Relaxed structures: amorphous Co38Fe31B17Hf14

A learned potential made each cell by melting and quenching, and DFT then relaxed it at 0 K.

A cell of the glass, with its volume free (B17Co37Fe30Hf14), relaxed in r2SCAN:
98
Lattice="10.4576 0 0 0 10.4576 0 0 0 10.4576" pbc="T T T"
Co 6 10.346 0.017
Hf 4.872 5.123 0.542
Hf 3.814 8.097 0.501
Co 2.035 3.944 0.579
Co 0.121 5.213 0.579
Hf 0.781 7.774 0.628
Fe 9.818 2.762 0.704
Fe 1.641 1.762 0.787
B 7.765 9.798 1.019
Fe 7.863 5.584 1.392
Hf 10.099 0.059 1.488
Co 8.698 8.079 1.541
Co 2.054 9.787 1.48
Hf 4.151 0.74 1.594
Co 2.321 5.953 1.82
Fe 7.253 1.304 1.928
Fe 5.824 3.376 2.016
Fe 6.083 9.328 2.235
Fe 3.433 3.457 2.327
Co 5.922 7.087 2.429
Fe 8.431 3.438 2.471
Co 9.977 6.2 2.541
Hf 0.81 3.902 2.974
Fe 2.052 1.443 3.111
Co 4.173 5.794 3.227
Co 9.935 1.75 3.35
Co 0.149 8.407 3.333
Fe 8.362 9.975 3.338
Hf 3.184 8.635 3.493
Fe 6.575 5.034 3.603
B 6.896 3.06 3.733
B 8.728 5.066 3.699
B 6.379 0.221 3.777
Fe 5.081 1.969 3.816
Co 1.593 6.698 3.963
Hf 8.034 7.405 4.033
B 4.684 10.368 3.952
B 4.576 3.923 4.163
Co 0.893 10.334 4.248
B 3.144 2.787 4.316
Co 7.694 1.503 4.406
B 5.535 6.844 4.479
Fe 5.876 8.833 4.703
Fe 2.768 4.832 4.831
Fe 10.338 5.529 4.949
B 9.571 9.255 4.917
Co 3.109 0.763 5.072
Fe 9.074 3.366 5.113
Co 9.753 0.789 5.513
Co 3.693 7.01 5.525
Co 5.253 5.195 5.645
Fe 5.626 0.784 5.705
Co 8.004 5.445 5.715
Fe 6.497 3.202 5.783
Co 1.542 8.674 5.832
Co 7.728 9.843 5.876
Hf 1.372 2.954 6.037
Fe 4.156 2.908 6.205
Co 4.048 9.187 6.183
B 8.063 1.721 6.354
Co 1.511 6.206 6.436
Hf 9.529 7.663 6.763
B 5.892 9.711 6.934
Hf 6.239 7.349 6.994
B 6.649 5.006 7.109
Co 1.197 0.552 7.202
Co 10.01 4.823 7.172
Co 3.488 5.125 7.289
Fe 3.738 0.794 7.409
Co 9.8 2.27 7.377
B 2.523 9.554 7.497
Co 7.88 3.544 7.66
B 8.188 5.736 7.709
Fe 9.275 10.415 7.739
B 1.638 4.688 7.854
Fe 2.909 7.604 7.948
Hf 6.425 1.377 8.224
Fe 5.338 3.943 8.225
Co 0.717 8.842 8.426
Co 7.271 9.38 8.388
Fe 0.614 6.343 8.726
Fe 4.705 9.262 8.671
Co 4.707 6.477 8.924
Hf 3.038 2.741 8.965
Fe 0.579 3.465 9.078
B 8.981 2.426 9.195
Co 6.857 5.416 9.214
Co 0.208 0.99 9.411
Fe 9.067 4.589 9.441
Fe 8.922 6.965 9.366
B 4.353 0.707 9.491
Fe 2.416 10.219 9.553
Co 2.549 5.716 9.674
Co 9.185 9.201 9.851
Co 8.199 0.867 10.168
Hf 6.682 7.788 10.331
Co 5.196 2.41 10.407
Fe 7.293 3.234 10.363

A cell of the glass, with its volume free (B17Co39Fe32Hf14), relaxed in r2SCAN:
102
Lattice="10.598 0 0 0 10.598 0 0 0 10.598" pbc="T T T"
Co 1.31 2.119 0.116
Co 1.648 4.418 0.361
Fe 4.545 0.765 0.545
Co 5.959 9.312 0.645
B 10.307 4.946 0.677
Fe 7.401 7.404 0.679
Co 3.588 8.24 0.714
Hf 9.498 9.116 0.863
Co 3.874 5.368 1.034
B 5.263 7.087 1.046
Fe 5.388 3.296 1.157
Hf 1.837 10.351 1.157
Hf 9.62 1.626 1.358
Hf 1.44 6.846 1.373
Co 9.522 6.592 1.616
Fe 8.549 4.337 1.707
Fe 2.902 2.689 1.916
Fe 0.348 3.722 2.17
Co 7.183 2.429 2.295
B 2.247 4.751 2.284
Co 6.014 5.528 2.407
Co 4.415 9.791 2.473
Co 4.068 7.053 2.72
Fe 6.282 8.003 2.743
B 7.891 6.225 2.795
Fe 4.858 1.488 2.924
Hf 7.316 10.57 2.9
Co 2.377 8.73 3.006
Fe 1.113 1.629 3.272
B 5.713 3.458 3.344
Co 3.89 4.458 3.314
Co 8.581 8.078 3.285
Fe 10.222 10.23 3.362
Fe 0.243 7.902 3.457
Co 7.629 4.25 3.797
Co 2.073 6.228 3.91
Co 2.798 0.242 3.983
Co 1.569 3.915 4.106
B 5.545 6.833 4.182
Hf 9.294 2.326 4.273
Hf 9.906 5.503 4.253
B 4.01 6.11 4.525
Fe 4.152 8.62 4.72
Co 6.509 2.224 4.845
Co 3.886 2.552 4.788
Fe 5.393 0.067 4.901
Co 5.607 4.702 4.939
Co 7.422 6.393 4.872
Fe 6.66 8.624 5.051
Co 1.653 8.859 5.211
Co 8.173 0.13 5.428
B 2.909 7.099 5.507
Fe 0.349 0.265 5.588
Co 1.643 2.221 5.709
Hf 9.379 8.428 5.746
Fe 0.976 6.739 6.138
Co 5.082 6.804 6.082
B 4.985 1.71 6.219
Fe 8.204 4.015 6.194
B 7.829 1.868 6.345
Hf 3.023 4.782 6.293
Co 0.263 4.09 6.352
B 6.625 5.423 6.514
Hf 3.285 0.044 6.619
Co 9.746 2.056 6.787
B 7.36 9.42 6.869
Fe 5.719 3.478 6.966
Co 6.378 0.625 7.175
Fe 7.299 7.282 7.231
Fe 5.295 8.869 7.227
Fe 9.474 5.958 7.28
Co 3.075 7.919 7.263
Co 3.517 2.424 7.449
B 0.957 5.384 7.775
Hf 0.805 9.464 7.818
Fe 8.863 0.114 7.851
Co 1.083 1.54 7.947
B 0.712 7.097 8.129
Co 5.317 5.816 8.152
Fe 7.599 2.478 8.298
Fe 7.513 4.908 8.342
B 4.19 4.137 8.361
Fe 1.913 3.691 8.561
Co 7.355 9.045 8.916
Fe 9.337 7.803 8.973
Co 5.25 1.996 9.062
B 5.844 3.91 9.13
Co 5.17 10.279 9.118
Hf 9.889 3.431 9.171
B 7.243 6.87 9.231
Hf 2.914 6.203 9.263
Fe 3.164 9.266 9.287
Co 2.867 1.026 9.393
Fe 5.324 7.746 9.55
Fe 10.436 0.471 9.703
Co 0.3 5.927 9.673
Co 1.089 8.284 9.927
Fe 3.64 3.357 10.174
Fe 8.648 5.675 10.192
Hf 7.339 0.713 10.282
Co 7.396 3.385 10.45
Fe 6.062 5.47 10.503

A cell of the glass, with its volume free (B17Co37Fe30Hf14), relaxed in r2SCAN:
98
Lattice="10.4415 0 0 0 10.4415 0 0 0 10.4415" pbc="T T T"
Co 5.167 4.318 0.031
Fe 3.177 5.765 0.03
Hf 0.849 1.403 0.151
B 7.847 2.129 0.217
Fe 0.971 9.079 0.266
Co 3.015 10.318 0.409
Fe 2.993 3.384 0.51
Co 1.125 6.61 0.543
Co 9.226 7.448 0.63
Co 7.628 5.618 0.748
Co 9.149 3.632 0.832
Hf 4.812 1.517 0.969
Co 7.121 0.415 1.119
Co 0.96 4.195 1.12
Fe 9.332 9.671 1.105
Fe 6.94 8.223 1.193
Fe 6.687 3.246 1.391
Hf 2.982 8.202 1.859
Hf 5.442 6.094 1.973
Fe 10.006 5.77 2.238
Co 5.305 9.554 2.229
Fe 2.826 5.071 2.326
Co 1.236 0.035 2.434
Hf 9.129 1.617 2.391
Co 0.346 8.052 2.439
Fe 2.305 2.384 2.582
Co 3.598 0.472 3.038
Fe 8.083 7.028 2.976
B 9.828 9.685 2.996
Co 4.914 3.787 3.063
Co 6.247 1.475 3.225
Hf 7.865 4.194 3.347
B 6.263 8.095 3.316
Fe 7.663 9.751 3.44
Co 0.59 4.013 3.468
Co 4.389 7.694 3.865
B 4.109 5.682 4.075
B 0.794 9.411 4.091
Hf 1.66 6.569 4.294
Co 2.821 4.031 4.49
Fe 6.307 5.953 4.458
Fe 9.595 8.198 4.539
Fe 9.755 0.374 4.569
B 6.109 2.906 4.646
Co 2.642 9.111 4.645
Fe 4.208 2.049 4.681
Co 9.649 2.746 4.768
Hf 1.678 1.277 5.076
Fe 9.231 5.632 5.111
Fe 7.649 1.535 5.186
Fe 7.142 7.977 5.24
Hf 5.3 10.081 5.274
Fe 4.96 4.371 5.57
Co 0.978 3.846 5.906
Co 7.434 3.943 6.061
B 0.407 7.631 6.065
B 2.66 5.217 6.204
Hf 4.521 7.063 6.281
Fe 8.317 9.883 6.253
B 9.773 1.116 6.474
Fe 0.452 9.62 6.457
B 2.774 9.771 6.496
Co 5.772 2.301 6.678
Fe 8.948 7.434 6.688
Co 0.807 5.888 6.754
Co 2.218 7.899 6.926
B 6.812 0.564 7.027
Co 9.462 3.09 7.002
Fe 3.131 3.261 6.959
Fe 6.971 6.086 6.967
Co 3.608 1.007 7.119
B 8.252 1.49 7.409
Fe 6.595 8.788 7.621
Co 0.979 1.681 7.652
Co 9.203 5.212 7.679
Co 5.111 4.69 7.812
Co 4.209 9.137 7.825
B 5.419 0.319 7.964
B 8.691 8.781 8.017
Co 2.929 5.883 8.11
Fe 9.734 0.061 8.549
Co 1.916 10.035 8.487
Hf 0.325 7.573 8.642
Hf 1.099 4.157 8.791
Fe 5.01 2.475 8.871
Co 7.062 1.123 9.003
Hf 7.33 4.025 8.986
B 3.585 4.103 9.034
Co 8.079 6.984 9.002
B 3.999 0.312 9.109
Co 2.802 1.975 9.166
Fe 9.324 2.392 9.193
Hf 5.534 6.907 9.389
Fe 2.978 8.059 9.458
Fe 7.869 9.282 9.743
Co 9.693 5.446 9.991
Co 5.394 9.515 10.103
B 8.744 0.72 10.282

A cell of the glass, with its volume free (B17Co39Fe32Hf14), relaxed in r2SCAN:
102
Lattice="10.5859 0 0 0 10.5859 0 0 0 10.5859" pbc="T T T"
Co 0.814 6.834 0.217
Fe 8.752 3.412 0.416
Fe 5.222 8.241 0.405
Fe 3.03 2.471 0.496
Fe 3.381 6.394 0.492
Co 2.619 8.599 0.495
Fe 0.034 9.389 0.533
Co 9.555 1.12 0.642
Fe 5.416 2.756 0.65
B 4.487 4.626 0.66
B 0.235 5.11 1.108
Fe 7.307 1.505 1.314
Co 2.332 4.572 1.277
B 7.716 5.54 1.313
Co 0.36 3.188 1.5
Co 7.302 7.971 1.534
Fe 5.694 6.006 1.647
B 3.066 0.746 1.731
Hf 9.548 7.215 1.799
Co 1.026 0.778 1.869
B 3.848 7.644 2.028
Co 6.408 10.041 2.146
Co 4.1 9.626 2.166
Co 6.967 3.735 2.374
Fe 4.488 3.947 2.528
Co 4.818 1.536 2.683
Fe 9.31 4.684 2.676
Hf 1.526 8.462 2.746
Hf 9.286 10.18 2.769
Fe 9.292 2.256 2.915
Fe 1.039 5.524 2.996
Co 5.548 7.868 3.054
Hf 2.161 2.756 3.274
Fe 3.48 5.971 3.299
Co 7.631 6.244 3.366
Co 2.675 0.056 3.633
Co 7.127 1.192 3.676
Co 7.639 8.792 3.889
B 5.803 3.039 3.983
Co 5.776 5.247 4.204
Co 0.575 0.717 4.311
Co 3.552 8.255 4.382
Fe 5.267 10.014 4.383
B 2.022 6.887 4.601
Fe 7.698 3.403 4.744
Co 4.018 3.531 4.83
Hf 10.116 6.763 4.76
Fe 8.894 0.985 5.202
Fe 1.917 4.898 5.187
Co 6.195 7.526 5.177
Hf 10.224 3.469 5.26
Fe 1.512 9.142 5.392
Co 9.636 9.307 5.433
Co 5.637 1.628 5.454
Co 3.976 5.964 5.708
B 8.103 7.936 5.698
Fe 3.266 0.474 5.762
Co 7.941 5.648 5.82
Co 2.013 2.481 5.87
Fe 5.906 3.904 6.239
B 5.968 5.967 6.211
Fe 6.975 9.901 6.155
B 4.102 2.341 6.519
Fe 0.401 0.691 6.626
Hf 4.518 8.428 6.758
Co 7.585 1.796 6.898
B 1.372 3.99 7.027
Co 10.465 5.32 7.057
Hf 1.727 6.987 7.079
Co 3.418 4.185 7.206
B 0.16 9.208 7.232
Fe 9.482 7.513 7.258
Fe 4.991 0.371 7.453
Co 7.131 7.432 7.522
Co 2.165 9.873 7.595
Co 8.714 9.887 7.759
Fe 10.514 2.68 7.862
Fe 5.859 5.435 8.125
Hf 8.409 4.48 8.186
B 6.966 0.392 8.283
Hf 2.594 1.83 8.338
Hf 5.741 2.651 8.54
Co 3.691 6.306 8.478
Co 6.16 9.176 8.701
B 10.298 6.344 8.836
Fe 10.559 0.065 8.967
Fe 8.625 1.673 9.048
B 5.305 7.391 8.961
Co 3.592 8.791 9.047
Co 0.926 8.5 9.073
Hf 1.356 4.66 9.383
Co 3.947 4.153 9.479
B 2.308 7.151 9.508
Fe 9.244 7.941 9.567
Fe 7.117 6.877 10.024
Fe 0.602 2.121 10.092
B 5.122 5.945 10.081
Fe 2.012 0.12 10.416
Co 6.681 4.535 10.377
Hf 7.855 9.889 10.425
Hf 4.793 0.287 10.483
Co 9.236 5.602 10.478
